Relaxed structures: amorphous SiO2/HfO2 with an oxide layer of 50% Ac and 50% Ga

Each slab has the added oxide between SiO2 below and HfO2 above. Learned potentials melted, quenched and relaxed it. DFT then relaxed only its middle, for up to 12 steps.

A slab (Ac4Ga4Hf24O108Si24), relaxed in r2SCAN:
164
Lattice="10.5 0 0 0 10.5 0 0 0 29" pbc="T T F"
O 6.974 1.133 5.076
O 1.548 0.157 5.301
O 4.211 0.313 5.257
O 9.504 0.503 5.266
O 8.792 3.213 5.266
Si 8.408 1.641 5.665
O 10.424 8.464 5.794
Si 5.689 0.572 5.927
O 9.564 5.928 5.915
Si 2.854 0.858 5.973
O 3.076 2.492 6.048
Si 0.152 10.073 5.96
Si 8.686 4.574 6.212
O 7.142 5.053 6.193
O 6.045 9.573 6.421
Si 9.586 7.378 6.691
O 4.683 4.481 6.81
O 8.088 7.968 6.791
O 5.433 1.809 6.964
Si 4.251 2.934 7.109
O 8.391 1.663 7.3
Si 5.97 5.375 7.257
O 5.741 6.997 7.336
Si 6.633 8.383 7.334
O 2.651 0.529 7.583
O 0.504 2.255 7.638
O 0.215 10.229 7.596
O 9.149 4.119 7.705
Si 9.465 2.589 8.102
Si 1.196 0.878 8.217
O 10.138 7.206 8.225
O 3.826 2.789 8.649
O 6.43 4.784 8.693
O 6.766 9.087 8.776
O 2.208 7.036 9.402
O 9.166 2.287 9.636
Si 0.544 6.867 9.552
O 4.38 8.648 9.629
O 1.231 0.69 9.801
O 0.304 5.235 9.925
O 4.697 6.144 10.127
Si 5.813 9.355 10.094
Si 3.735 3.185 10.194
Si 5.88 5.056 10.194
Si 3.6 7.361 10.191
O 2.603 4.293 10.542
O 5.159 3.684 10.749
O 5.446 0.248 10.776
O 0.08 7.731 10.782
Si 1.084 4.391 11.037
O 3.174 1.928 11.055
Si 1.667 1.322 11.206
Si 9.4 2.113 11.202
O 0.609 2.709 11.237
O 7.126 5.337 11.189
O 6.629 8.516 11.244
O 9.518 0.697 11.825
O 3.329 7.679 11.781
O 8.507 3.187 11.963
O 1.78 0.334 12.421
Si 7.704 4.509 12.458
O 0.812 4.863 12.52
Ac 10.389 9.045 12.666
Si 6.706 8.385 12.852
Ac 4.342 0.452 12.953
Si 4.012 7.159 13.188
O 5.646 7.162 13.157
O 6.51 4.061 13.437
O 8.809 5.268 13.375
O 3.603 5.625 13.41
O 8.181 8.136 13.431
Si 10.398 5.217 13.813
O 6.207 9.66 13.755
Ga 4.697 4.303 13.939
O 3.997 2.596 14.016
O 0.365 6.723 14.172
O 3.491 8.282 14.273
O 0.024 4.149 14.996
O 10.409 9.033 15.206
Si 0.291 7.526 15.644
O 4.984 4.357 15.761
Ac 7.76 9.055 15.803
Ac 7.394 3.719 15.893
Ga 4.02 2.723 16.011
Ga 0.444 2.74 16.102
Ga 3.652 7.847 16.068
O 9.271 1.931 16.232
O 2.184 2.097 16.244
O 5.633 1.75 16.277
O 9.398 6.956 16.314
O 1.799 7.17 16.269
O 5.456 7.519 16.334
O 7.456 0.215 17.892
O 7.393 5.458 17.862
O 3.455 8.335 17.871
O 0.397 2.927 18.013
O 3.921 2.936 18.032
O 0.428 0.406 18.104
O 3.889 0.413 18.085
O 7.413 2.783 18.131
O 0.387 5.569 18.128
O 3.86 5.788 18.131
O 7.493 8.031 18.054
Hf 5.724 6.703 18.225
O 0.311 8.097 18.226
Hf 5.666 1.456 18.325
Hf 9.16 1.47 18.331
Hf 2.173 1.506 18.391
Hf 9.189 6.726 18.405
Hf 2.035 6.776 18.448
Hf 7.379 4.131 19.641
Hf 0.389 4.17 19.63
Hf 3.901 4.241 19.594
Hf 3.864 9.428 19.559
Hf 7.409 9.372 19.598
Hf 0.394 9.472 19.638
O 9.103 0.007 19.816
O 5.692 5.25 19.777
O 9.085 5.245 19.846
O 5.686 10.471 19.777
O 2.162 0.033 19.876
O 2.131 5.266 19.896
O 5.561 7.951 19.871
O 2.128 2.742 20.015
O 5.626 2.718 20.026
O 9.19 2.705 20.018
O 2.167 7.998 20.078
O 9.078 7.966 20.085
O 0.384 3.864 21.719
O 3.876 3.865 21.716
O 7.387 3.862 21.719
O 0.383 9.113 21.712
O 3.88 9.112 21.711
O 7.388 9.112 21.713
O 0.381 1.336 21.914
O 3.878 1.335 21.911
O 7.384 1.335 21.908
O 0.379 6.583 21.912
O 3.882 6.584 21.912
O 7.38 6.583 21.908
Hf 5.631 2.449 22.195
Hf 2.13 2.451 22.203
Hf 9.133 2.453 22.2
Hf 2.13 7.698 22.193
Hf 5.632 7.699 22.196
Hf 9.131 7.701 22.194
Hf 0.38 5.114 23.305
Hf 3.879 5.113 23.303
Hf 7.381 5.115 23.302
Hf 0.38 10.361 23.299
Hf 3.88 10.36 23.298
Hf 7.383 10.364 23.298
O 2.13 1.006 23.729
O 5.631 1.008 23.721
O 9.13 1.01 23.728
O 2.132 3.817 23.679
O 5.628 3.818 23.667
O 9.136 3.818 23.677
O 2.129 6.26 23.726
O 5.632 6.261 23.729
O 9.127 6.262 23.726
O 2.133 9.064 23.668
O 5.632 9.067 23.667
O 9.134 9.067 23.669

A slab (Ac4Ga4Hf24O108Si24), relaxed in r2SCAN:
164
Lattice="10.5 0 0 0 10.5 0 0 0 29" pbc="T T F"
O 3.003 5.303 5.098
O 2.218 7.992 5.132
O 0.328 6.162 5.331
O 0.389 10.054 5.369
Si 1.937 6.441 5.636
O 3.007 0.001 5.661
O 3.948 2.685 5.652
O 8.006 0.011 5.79
Si 4.059 4.326 5.944
O 5.602 4.932 5.878
O 9.13 8.247 5.857
Si 1.809 9.397 5.894
O 8.254 5.712 6.096
Si 9.542 6.713 6.209
Si 9.46 9.825 6.152
Si 3.913 1.186 6.371
O 5.473 0.71 6.527
Si 6.841 5.403 6.876
Si 6.946 0.243 7.033
O 2.064 6.485 7.262
O 3.537 4.511 7.425
O 1.465 8.93 7.457
O 9.767 10.467 7.642
O 6.519 6.773 7.699
O 10.076 6.903 7.736
O 3.166 1.264 7.816
O 7.048 4.171 7.931
O 6.835 9.361 7.903
O 7.665 1.368 7.984
Si 1.074 7.456 8.097
Si 9.141 1.09 8.659
O 3.415 9.293 8.741
Si 6.793 7.977 8.758
O 10.055 2.446 8.894
Si 3.443 4.3 9.012
Si 3.067 0.351 9.131
O 2.093 3.452 9.346
O 4.795 3.475 9.425
Si 6.409 3.927 9.447
O 1.638 0.847 9.686
Si 0.981 2.358 9.732
O 1.127 7.368 9.691
O 8.097 7.748 9.691
O 3.396 5.699 9.839
O 5.623 8.252 9.857
O 9.009 0.333 10.063
Si 4.265 9.05 10.108
O 6.345 5.402 10.192
O 4.215 0.216 10.397
O 7.157 2.925 10.419
O 10.286 5.1 10.643
Si 0.496 6.48 10.937
Si 3.306 6.535 11.249
O 3.445 8.164 11.151
O 0.647 2.431 11.326
Si 8.334 7.782 11.299
Si 8.864 0.137 11.654
O 9.876 7.449 11.655
Si 6.142 5.687 11.79
O 1.839 6.281 11.892
O 8.059 9.252 11.921
O 4.605 6.106 12.121
O 7.312 6.8 12.101
O 10.376 0.041 12.271
Ac 9.016 3.871 12.255
O 8.073 1.312 12.358
Si 0.775 1.361 12.582
Ac 5.843 2.097 12.579
O 6.5 4.41 12.673
O 2.289 0.86 12.88
O 0.068 2.244 13.719
O 4.547 0.134 14.049
O 9.708 5.297 14.08
Si 2.922 0.302 14.297
O 2.329 4.112 14.48
O 7.311 2.502 14.568
O 2.354 9.385 14.762
Ga 0.822 5.04 14.925
O 4.684 2.903 15.043
O 6.692 7.948 15.218
O 2.547 1.509 15.345
Si 3.095 3.068 15.442
Ac 8.88 7.172 15.532
Hf 5.585 9.484 15.457
O 0.882 6.798 15.572
Ac 9.453 1.777 15.741
O 6.906 0.342 15.961
Ga 1.444 8.48 16.026
Hf 6.235 2.304 16.205
O 10.331 9.485 16.342
O 0.156 3.973 16.377
O 7.781 3.415 16.914
O 4.352 9.365 16.927
O 3.035 3.545 16.979
O 9.041 6.121 17.928
O 1.577 8.301 17.876
O 5.544 3.378 18.03
O 1.825 0.482 18.199
O 5.863 0.819 18.193
O 9.033 0.899 18.168
Hf 0.288 4.719 18.187
O 5.536 5.861 18.225
O 2.113 5.699 18.275
Hf 0.201 9.807 18.407
Hf 3.855 4.584 18.451
Hf 7.308 4.557 18.487
O 8.723 8.843 18.627
Ga 4.446 9.802 18.683
Ga 7.421 10.191 18.652
O 9.157 3.926 19.111
O 6.134 8.883 19.105
O 0.913 3.105 19.169
Hf 2.003 7.255 19.61
O 3.719 8.326 19.627
Hf 2.094 1.673 19.71
Hf 5.521 2.058 19.737
Hf 9.175 7.199 19.721
Hf 9.072 2.075 19.826
O 3.706 3.075 19.778
Hf 5.436 7.147 19.769
O 7.136 3.219 20.024
O 0.341 8.455 19.989
O 3.956 0.532 20.113
O 0.272 5.921 20.117
O 7.349 6.168 20.138
O 0.22 0.725 20.246
O 3.809 5.858 20.218
O 7.413 0.697 20.261
O 2.062 1.812 21.878
O 5.559 1.813 21.874
O 9.06 1.815 21.875
O 2.062 7.06 21.861
O 5.566 7.064 21.86
O 9.069 7.061 21.858
O 2.066 4.531 22.061
O 5.564 4.534 22.053
O 9.064 4.533 22.058
O 2.064 9.785 22.065
O 5.563 9.787 22.069
O 9.065 9.787 22.062
Hf 0.316 5.648 22.341
Hf 3.814 5.65 22.34
Hf 7.315 5.651 22.339
Hf 0.314 0.401 22.357
Hf 3.813 0.402 22.361
Hf 7.315 0.402 22.358
Hf 2.064 8.309 23.449
Hf 9.066 8.31 23.446
Hf 2.064 3.066 23.459
Hf 5.563 3.069 23.454
Hf 9.062 3.067 23.457
Hf 5.565 8.311 23.45
O 0.31 1.768 23.831
O 3.815 1.771 23.834
O 7.312 1.773 23.83
O 0.314 7.012 23.817
O 3.817 7.017 23.812
O 7.317 7.018 23.812
O 0.314 4.21 23.875
O 3.815 4.215 23.875
O 7.311 4.216 23.873
O 0.314 9.454 23.878
O 3.811 9.458 23.884
O 7.317 9.459 23.879

A slab (Ac4Ga4Hf24O108Si24), relaxed in r2SCAN:
164
Lattice="10.5 0 0 0 10.5 0 0 0 29" pbc="T T F"
O 2.867 2.865 5.341
O 5.545 3.432 5.308
O 0.218 3.483 5.303
O 0.972 0.906 5.44
O 7.656 1.917 5.377
O 0.403 8.743 5.497
O 8.999 10.304 5.496
O 10.279 6.094 5.614
O 8.203 4.44 5.713
Si 1.363 2.436 5.83
Si 7.058 3.302 5.925
O 2.228 7.192 6.026
Si 0.024 10.211 6.018
Si 9.795 4.607 6.064
Si 7.805 0.562 6.242
Si 4.264 2.882 6.187
Si 0.621 7.326 6.237
O 6.435 10.212 6.237
O 4.045 9.175 6.487
O 4.459 1.349 6.716
Si 3.308 7.849 7.035
Si 5.028 10.358 7.02
O 4.31 6.599 7.325
O 4.238 3.925 7.445
O 1.403 2.57 7.452
O 6.815 3.069 7.496
O 10.083 4.404 7.675
O 0.079 10.281 7.655
O 8.265 0.832 7.787
O 0.199 7.421 7.821
O 2.075 5.135 7.857
Si 3.682 5.298 8.078
Si 1.043 3.939 8.251
O 2.537 8.238 8.424
O 5.268 10.115 8.599
Si 9.358 0.05 8.708
Si 6.366 3.277 9.054
Si 1.142 7.723 9.078
O 8.601 9.188 9.182
O 6.649 4.919 9.285
O 4.918 2.692 9.435
O 3.943 5.551 9.673
O 10.107 0.898 9.917
O 0.84 3.876 9.85
O 1.171 6.417 10.039
O 0.625 8.866 10.062
O 7.336 2.662 10.242
O 9.193 5.364 10.177
O 4.586 8.116 10.162
Si 5.167 9.673 10.159
Si 7.62 5.519 10.449
O 7.363 7.126 10.536
Si 0.242 5.197 10.593
Si 7.927 8.665 10.56
Si 4.428 6.655 10.712
O 2.226 1.784 10.772
O 6.641 9.575 10.836
Ga 4.104 1.933 10.903
O 4.294 0.131 11.043
Si 0.75 1.253 11.086
Si 0.181 8.947 11.617
O 9.056 8.852 11.708
Si 6.9 3.065 11.783
O 7.15 4.75 11.834
O 0.846 10.361 12.048
O 5.356 2.731 12.139
O 0.041 2.207 12.188
O 0.323 5.166 12.19
O 4.597 6.27 12.182
O 0.778 7.755 12.478
O 8.004 2.475 12.775
Si 0.557 6.345 13.287
Si 9.458 2.153 13.403
O 3.264 9.194 13.924
O 9.308 0.627 14.023
O 1.997 6.111 13.992
Ac 5.727 5.587 14.283
O 9.902 6.452 14.383
O 6.058 0.509 14.505
O 3.143 2.346 14.52
Ac 1.666 0.539 14.615
O 10.072 3.068 14.576
Ga 2.447 7.785 14.77
Ga 4.808 9.658 14.818
Ga 7.797 0.293 15.049
O 6.694 3.446 14.998
O 5.762 8.089 14.957
O 0.85 8.6 15.222
Hf 4.991 2.321 15.413
O 4.402 4.263 15.645
O 3.873 0.354 15.956
Ac 2.179 4.432 16.026
O 7.949 6.42 16.087
O 3.322 6.949 16.093
Hf 9.843 7.626 16.123
O 8.215 9.228 16.136
Ac 8.644 3.848 16.398
O 7.956 1.395 16.506
Hf 6.705 7.819 16.703
O 0.089 6.142 17.233
O 5.2 2.046 17.48
O 5.496 6.272 17.5
O 10.219 1.964 17.55
O 5.308 9.165 17.618
O 10.307 9.227 17.614
O 2.411 2.22 17.678
Hf 9.071 0.336 17.831
O 2.669 9.193 17.798
Hf 3.617 0.539 18.003
Hf 3.596 7.317 18.056
O 2.598 5.477 18.217
O 7.38 3.995 18.649
O 7.407 7.758 18.712
O 7.443 0.496 19.051
Hf 0.964 2.12 19.129
Hf 6.2 2.372 19.149
Hf 6.272 5.66 19.217
Hf 0.866 5.936 19.191
Hf 1.101 9.186 19.232
Hf 6.303 9.299 19.336
O 2.174 0.475 19.494
O 2.203 7.51 19.55
O 0.166 4.014 19.566
O 10.146 0.492 19.658
O 4.933 0.553 19.66
O 5.083 4.052 19.707
O 4.987 7.47 19.732
O 10.218 7.538 19.754
O 0.899 2.272 21.347
O 6.148 2.271 21.345
O 0.901 5.772 21.348
O 6.15 5.773 21.348
O 0.9 9.271 21.347
O 6.15 9.271 21.348
O 3.621 2.269 21.542
O 8.872 2.269 21.541
O 3.621 5.768 21.542
O 8.872 5.768 21.543
O 3.622 9.267 21.543
O 8.871 9.268 21.543
Hf 4.735 0.518 21.83
Hf 9.985 0.518 21.83
Hf 4.735 4.018 21.831
Hf 9.987 4.018 21.831
Hf 4.736 7.518 21.832
Hf 9.986 7.519 21.831
Hf 2.149 2.267 22.931
Hf 7.399 2.267 22.931
Hf 2.149 5.767 22.933
Hf 7.4 5.767 22.932
Hf 2.15 9.265 22.932
Hf 7.4 9.266 22.931
O 0.854 0.52 23.304
O 6.103 0.522 23.304
O 0.853 4.021 23.305
O 6.104 4.021 23.303
O 0.853 7.522 23.307
O 6.103 7.521 23.306
O 3.295 0.516 23.353
O 8.545 0.516 23.354
O 3.295 4.017 23.356
O 8.546 4.017 23.355
O 3.294 7.514 23.355
O 8.544 7.516 23.355

A slab (Ac4Ga4Hf24O108Si24), relaxed in r2SCAN:
164
Lattice="10.5 0 0 0 10.5 0 0 0 29" pbc="T T F"
O 1.528 5.65 5.214
O 10.086 7.745 5.313
O 2.357 2.89 5.415
O 7.409 8.107 5.401
O 4.692 8.739 5.354
O 2.846 0.21 5.462
O 0.362 1.265 5.489
O 3.949 4.829 5.838
O 2.122 8.178 5.833
Si 0.961 7.053 5.895
O 8.904 10.155 5.883
Si 1.901 1.433 5.977
Si 2.369 4.428 5.968
Si 8.849 8.543 6.034
O 8.444 2.309 6.114
O 6.804 4.389 6.127
Si 3.306 9.261 6.061
Si 5.981 8.136 6.165
Si 9.491 1.085 6.334
Si 5.364 5.053 6.608
O 5.612 6.641 6.648
Si 8.04 3.655 6.938
O 9.398 4.539 7.19
O 1.598 4.3 7.424
O 0.579 6.617 7.412
O 6.166 9.104 7.473
O 1.927 1.31 7.61
O 8.875 8.168 7.608
O 3.611 9.394 7.66
O 9.86 1.13 7.921
Si 0.256 5.11 7.928
O 5.057 4.369 8.039
O 7.438 3.297 8.415
Si 4.966 9.235 8.551
Si 0.757 1.27 8.726
Si 6.11 3.901 9.157
Si 9.228 8.015 9.2
O 4.763 7.856 9.403
O 1.085 10.329 9.446
O 0.282 5.178 9.537
O 8.455 6.645 9.51
O 0.275 7.77 9.674
O 5.056 10.429 9.651
O 0.71 2.384 9.836
O 2.601 6.26 9.767
O 6.416 5.217 10
O 5.403 2.894 10.192
Si 1.044 6.473 10.274
O 8.804 9.181 10.29
Si 3.636 7.314 10.422
Si 7.682 5.898 10.705
O 2.555 8.489 10.825
Si 1.729 9.882 10.827
Si 4.564 0.072 11.197
O 2.947 0.376 11.315
O 8.603 4.746 11.41
Ac 0.419 3.687 11.717
Si 5.176 2.863 11.796
O 0.904 6.212 11.841
O 4.314 6.796 11.801
O 7.153 6.878 11.818
Si 9.303 9.475 11.824
O 0.469 9.765 11.901
O 5.067 9.293 12.044
O 5.28 1.242 12.066
O 3.686 3.333 12.241
O 8.452 0.242 12.384
O 6.168 3.644 12.75
Si 4.752 7.904 12.918
O 9.17 8.294 12.936
Ga 7.843 4.158 13.014
O 8.93 2.682 13.105
Ga 7.745 7.199 13.506
Si 8.54 1.214 13.704
O 1.611 3.088 13.722
Si 3.222 3.245 13.825
O 3.52 8.345 13.844
O 6.049 7.839 13.917
Ac 0.995 7.912 14.108
O 8.231 5.497 14.22
O 3.74 1.924 14.614
O 3.575 4.625 14.635
O 7.225 1.28 14.715
Ac 5.086 10.399 14.717
O 9.631 0.732 14.754
O 0.728 5.57 15.113
O 1.603 9.776 15.524
Ac 1.164 1.647 15.703
O 9.279 7.439 15.653
O 9.312 3.314 16.033
Hf 9.43 5.307 16.017
Hf 2.502 5.396 16.086
O 2.371 7.342 16.416
Hf 8.335 1.614 16.611
O 6.539 8.546 16.6
O 4.196 9.985 16.91
O 1.792 3.763 16.99
Ga 8.09 7.752 16.955
O 7.726 5.817 17.323
Hf 2.239 9.166 17.279
O 9.844 0.63 17.358
O 6.938 0.33 17.741
O 2.144 0.76 17.883
O 3.786 5.412 17.893
O 0.073 5.708 17.87
Hf 5.555 9.279 18.152
O 7.849 2.693 18.25
O 0.67 8.731 18.636
Hf 1.105 4.078 18.791
O 8.575 7.744 18.82
O 3.525 8.496 18.83
O 5.198 2.356 18.862
Ga 4.429 3.959 18.856
O 0.095 2.528 19.131
Hf 0.102 0.566 19.218
O 5.783 7.518 19.197
Hf 7.298 6.118 19.252
Hf 3.448 1.196 19.414
Hf 7.047 1.411 19.427
O 2.834 3.151 19.447
Hf 10.43 7.029 19.412
Hf 3.848 6.736 19.495
O 5.285 0.075 19.87
O 5.406 5.155 19.933
O 1.829 5.797 19.895
O 8.765 0.27 19.984
O 9.007 5.471 20.034
O 1.903 0.145 20.144
O 0.135 1.408 21.627
O 3.635 1.407 21.629
O 7.138 1.41 21.628
O 0.138 6.656 21.626
O 3.636 6.657 21.624
O 7.136 6.659 21.626
O 0.14 4.131 21.823
O 3.638 4.13 21.823
O 7.138 4.132 21.822
O 0.142 9.382 21.824
O 3.639 9.38 21.824
O 7.138 9.382 21.823
Hf 1.889 5.245 22.11
Hf 5.388 5.246 22.11
Hf 8.889 5.246 22.109
Hf 1.891 10.496 22.114
Hf 5.389 10.496 22.113
Hf 8.89 10.495 22.111
Hf 0.139 2.659 23.211
Hf 3.639 2.66 23.213
Hf 7.139 2.66 23.211
Hf 0.14 7.909 23.21
Hf 3.638 7.908 23.211
Hf 7.137 7.91 23.21
O 1.887 1.367 23.583
O 5.388 1.367 23.583
O 8.889 1.363 23.583
O 1.889 3.808 23.64
O 5.389 3.808 23.637
O 8.889 3.805 23.634
O 1.891 6.617 23.58
O 5.387 6.616 23.581
O 8.887 6.614 23.581
O 1.889 9.057 23.642
O 5.388 9.057 23.639
O 8.889 9.054 23.634

A slab (Ac4Ga4Hf24O108Si24), relaxed in r2SCAN:
164
Lattice="10.5 0 0 0 10.5 0 0 0 29" pbc="T T F"
O 2.196 9.582 5.053
O 3.457 1.497 5.193
O 4.907 9.695 5.212
O 2.229 6.995 5.338
O 3.56 4.339 5.436
O 10.252 8.343 5.569
Si 3.481 10.419 5.624
Si 1.383 8.343 5.772
O 7.583 8.795 5.824
Si 3.714 2.834 6.123
Si 2.72 5.62 6.102
O 10.402 2.577 6.333
Si 6.082 9.27 6.288
O 9.355 0.16 6.409
O 1.267 4.969 6.423
Si 9.071 9.065 6.48
O 5.261 2.635 6.643
O 6.335 0.138 7.104
Si 0.986 3.529 7.097
Si 9.438 1.567 7.189
O 2.467 2.821 7.22
O 5.471 8.047 7.152
O 7.912 2.169 7.342
O 3.667 6.087 7.349
O 3.37 10.364 7.264
O 1.453 8.596 7.378
Si 6.341 1.71 7.459
O 9.073 8.654 8.068
Si 4.519 7.212 8.161
Si 2.511 9.425 8.282
O 0.241 3.894 8.47
O 10.253 1.353 8.583
O 9.43 6.233 8.809
O 3.45 8.221 8.872
O 6.024 2.08 9.053
O 5.242 6.328 9.306
Si 9.073 7.824 9.401
O 1.744 10.309 9.376
Si 10.209 4.973 9.533
Si 0.158 0.064 9.684
O 7.665 7.939 10.115
O 10.115 9.008 10.102
O 1.029 5.365 10.425
Si 6.486 2.618 10.505
O 9.136 4.154 10.46
O 6.478 4.419 10.536
Si 5.052 5.405 10.606
O 3.618 4.609 10.704
O 10.385 0.899 11.028
O 7.863 1.904 10.953
Si 2.147 4.851 11.474
O 5.356 2.481 11.618
Si 8.155 4.822 11.567
O 8.707 6.254 11.845
Si 9.055 1.228 11.897
O 5.08 6.408 11.919
O 1.532 3.613 12.353
Ac 7.646 8.297 12.42
O 2.484 6.054 12.506
O 4.356 0.464 12.572
O 8.52 10.461 12.675
O 7.584 4.044 12.809
O 3.438 8.459 12.77
Si 3.811 6.872 12.915
O 9.686 2.333 12.952
Si 5.108 1.835 13.081
Si 0.669 2.788 13.475
Si 4.242 9.665 13.502
O 1.526 1.477 13.938
O 5.692 9.087 13.9
O 6.439 1.509 13.951
O 4.17 2.811 13.99
O 4.234 6.582 14.425
O 7.595 6.547 14.503
O 0.154 3.657 14.766
O 3.545 10.298 14.871
Ac 7.804 3.294 14.958
Si 2.214 0.736 15.212
Ga 5.895 6.415 15.217
O 8.855 8.857 15.627
O 5.778 4.655 15.72
Ga 8.914 6.972 15.701
O 0.191 6.39 15.828
O 1.264 10.049 15.778
Hf 4.163 3.492 15.863
Ac 6.615 10.197 15.871
Ga 0.807 4.647 16.153
O 2.613 4.854 16.207
O 9.084 1.174 16.346
O 2.547 1.929 16.299
Ga 10.052 10.066 16.367
O 5.589 2.06 16.47
O 5.695 7.697 16.487
Ac 2.288 7.496 16.955
O 8.375 6.255 17.339
O 0.333 3.722 17.84
O 0.053 9.008 17.938
O 7.561 3.364 18.138
O 4.099 3.565 18.114
O 4.081 8.979 18.113
O 7.329 0.801 18.154
O 0.545 1.1 18.202
Hf 9.141 1.954 18.3
O 3.922 1.085 18.36
Hf 2.249 2.18 18.433
O 7.45 8.565 18.385
Hf 5.719 2.087 18.5
Hf 5.529 7.588 18.453
O 3.735 6.397 18.625
Hf 9.329 7.431 18.617
O 0.717 6.437 18.672
O 6.022 5.863 19.463
Hf 7.557 4.62 19.71
Hf 0.343 4.776 19.656
Hf 4.157 4.813 19.665
Hf 0.527 10.103 19.735
Hf 7.417 10.019 19.775
Hf 3.874 10.099 19.76
O 9.173 0.672 19.851
O 5.712 0.681 20.032
O 2.16 0.903 20.044
O 2.211 3.781 19.979
O 9.08 5.911 19.962
O 9.311 3.364 20.102
O 5.762 3.445 20.181
O 5.636 8.669 20.23
O 2.146 8.838 20.16
O 9.28 8.695 20.255
O 0.466 9.868 21.842
O 3.962 9.867 21.841
O 7.465 9.867 21.844
O 0.466 4.62 21.86
O 3.965 4.618 21.861
O 7.467 4.62 21.86
O 0.466 7.341 22.043
O 3.967 7.342 22.044
O 7.467 7.341 22.043
O 0.467 2.097 22.051
O 3.97 2.094 22.05
O 7.469 2.096 22.052
Hf 2.219 3.21 22.346
Hf 5.718 3.21 22.347
Hf 9.218 3.212 22.346
Hf 2.217 8.459 22.326
Hf 5.717 8.458 22.326
Hf 9.217 8.457 22.326
Hf 0.468 0.622 23.429
Hf 3.968 0.62 23.429
Hf 7.469 0.622 23.431
Hf 0.467 5.878 23.439
Hf 3.966 5.879 23.44
Hf 7.466 5.878 23.441
O 2.215 4.586 23.815
O 5.717 4.587 23.815
O 9.216 4.586 23.815
O 2.218 9.833 23.795
O 5.716 9.833 23.793
O 9.22 9.831 23.794
O 2.218 1.772 23.866
O 5.72 1.771 23.869
O 9.218 1.77 23.868
O 2.216 7.028 23.86
O 5.717 7.028 23.862
O 9.216 7.027 23.861

A slab (Ac4Ga4Hf24O108Si24), relaxed in r2SCAN:
164
Lattice="10.5 0 0 0 10.5 0 0 0 29" pbc="T T F"
O 2.8 1.732 5.084
O 3.78 4.45 5.177
O 2.109 9.531 5.317
O 5.702 6.305 5.432
O 2.849 6.98 5.509
Si 4.111 5.93 5.828
Si 3.501 2.99 5.866
O 8.087 7.658 5.902
Si 2.239 0.499 6.015
O 0.204 7.961 6.215
Si 1.842 8.138 6.158
O 8.111 5.045 6.305
Si 7.133 6.383 6.304
O 0.777 1.049 6.441
O 4.866 2.257 6.356
O 9.102 10.183 6.42
O 8.94 2.442 6.729
Si 9.228 8.556 6.672
Si 9.775 1.052 7.029
O 2.535 3.349 7.131
O 3.264 0.193 7.296
Si 8.142 3.76 7.33
O 4.159 5.885 7.452
O 6.579 3.515 7.608
O 2.259 8.384 7.727
Si 5.511 2.351 7.831
O 6.653 6.576 7.847
O 4.837 8.443 7.861
Si 3.508 9.333 8.19
Si 5.133 6.892 8.295
O 8.918 8.432 8.262
O 6.283 1.079 8.476
O 9.939 0.973 8.649
Si 2.794 3.078 8.7
O 8.663 4.085 8.841
O 4.367 2.756 8.899
O 2.014 1.825 9.328
O 2.403 4.484 9.428
O 6.653 9.237 9.547
O 4.1 10.066 9.543
Si 5.705 0.042 9.638
Si 8.208 8.813 9.675
O 5.146 6.49 9.851
Si 9.555 1.04 10.229
Si 8.246 3.891 10.364
O 8.859 10.076 10.483
O 6.67 4.263 10.588
O 8.262 7.459 10.57
Ga 2.039 0.658 10.721
O 8.594 2.317 10.684
O 1.733 9.314 10.733
O 2.457 6.762 10.834
Si 2.574 5.134 10.896
Si 5.564 5.4 10.978
O 5.745 0.781 11.063
O 9.127 4.991 11.188
O 0.275 1.086 11.308
O 4.145 4.71 11.38
Si 9.151 6.564 11.569
Si 1.631 7.95 11.59
O 0.076 7.303 11.738
O 3.246 1.308 12.007
O 1.699 4.472 12.033
Si 4.734 0.643 12.341
O 6.106 6.185 12.268
O 4.567 9.677 12.877
O 8.549 6.613 13.108
O 1.943 8.164 13.164
O 5.407 1.689 13.45
Ac 3.14 3.481 13.577
Si 6.967 6.394 13.615
Ac 10.34 0.726 13.904
O 6.525 7.783 14.275
O 1.032 2.607 14.525
O 3.715 5.822 14.534
O 6.862 5.116 14.565
Ac 0.037 7.458 14.663
Ac 3.979 8.385 14.712
O 8.94 9.421 14.751
Si 5.682 1.451 15.076
O 0.738 5.182 15.203
O 1.444 9.941 15.43
O 6.034 10.403 15.365
O 4.208 1.879 15.616
O 6.795 2.446 15.683
Ga 2.466 5.595 15.773
Hf 7.359 8.874 15.818
O 9.52 1.693 16.041
Ga 7.363 4.131 15.976
Hf 0.4 3.385 16.268
O 8.647 7.281 16.4
O 2.005 7.231 16.549
O 9.049 4.426 16.561
O 2.488 3.998 16.696
O 5.667 7.791 16.71
Si 1.674 0.039 16.912
O 1.815 1.649 16.991
Ga 3.471 2.478 17.157
O 3.045 9.975 17.635
O 7.634 9.915 17.69
Hf 8.968 1.076 17.819
O 6.922 5.015 17.773
O 0.284 10.235 17.823
Hf 8.957 6.124 17.945
O 0.395 5.127 18.056
O 3.704 5.875 18.31
Hf 5.606 6.672 18.252
O 10.223 2.529 18.398
O 4.664 2.986 18.454
Hf 1.751 6.669 18.452
O 7.597 2.173 18.804
O 10.325 7.52 18.795
O 7.499 7.341 19.002
O 5.132 8.219 19.42
Hf 7.111 3.873 19.523
Hf 7.033 9.276 19.525
Hf 3.659 9.657 19.548
O 2.152 2.919 19.603
Hf 0.438 3.825 19.644
Hf 3.64 4.225 19.601
O 2.174 8.193 19.611
Hf 0.345 9.3 19.636
O 8.854 4.852 19.867
O 8.965 10.241 19.976
O 1.896 0.085 20.149
O 5.464 0.081 20.067
O 5.51 5.111 20.097
O 1.887 5.393 20.135
O 0.186 4.043 21.731
O 3.687 4.043 21.727
O 7.187 4.042 21.729
O 0.186 9.293 21.727
O 3.687 9.291 21.728
O 7.186 9.292 21.729
O 0.187 1.32 21.925
O 3.687 1.318 21.924
O 7.188 1.319 21.925
O 0.188 6.571 21.922
O 3.687 6.569 21.926
O 7.188 6.569 21.925
Hf 1.936 0.207 22.21
Hf 5.437 0.206 22.212
Hf 8.936 0.208 22.212
Hf 1.936 5.457 22.213
Hf 5.437 5.457 22.213
Hf 8.938 5.456 22.213
Hf 0.187 2.792 23.313
Hf 3.687 2.792 23.311
Hf 7.187 2.794 23.313
Hf 0.187 8.042 23.311
Hf 3.687 8.043 23.312
Hf 7.189 8.041 23.312
O 1.936 1.646 23.736
O 5.437 1.646 23.737
O 8.938 1.648 23.738
O 1.94 4.087 23.685
O 5.433 4.087 23.686
O 8.934 4.088 23.687
O 1.936 6.896 23.738
O 5.438 6.896 23.737
O 8.94 6.896 23.738
O 1.935 9.337 23.683
O 5.436 9.337 23.686
O 8.936 9.337 23.685
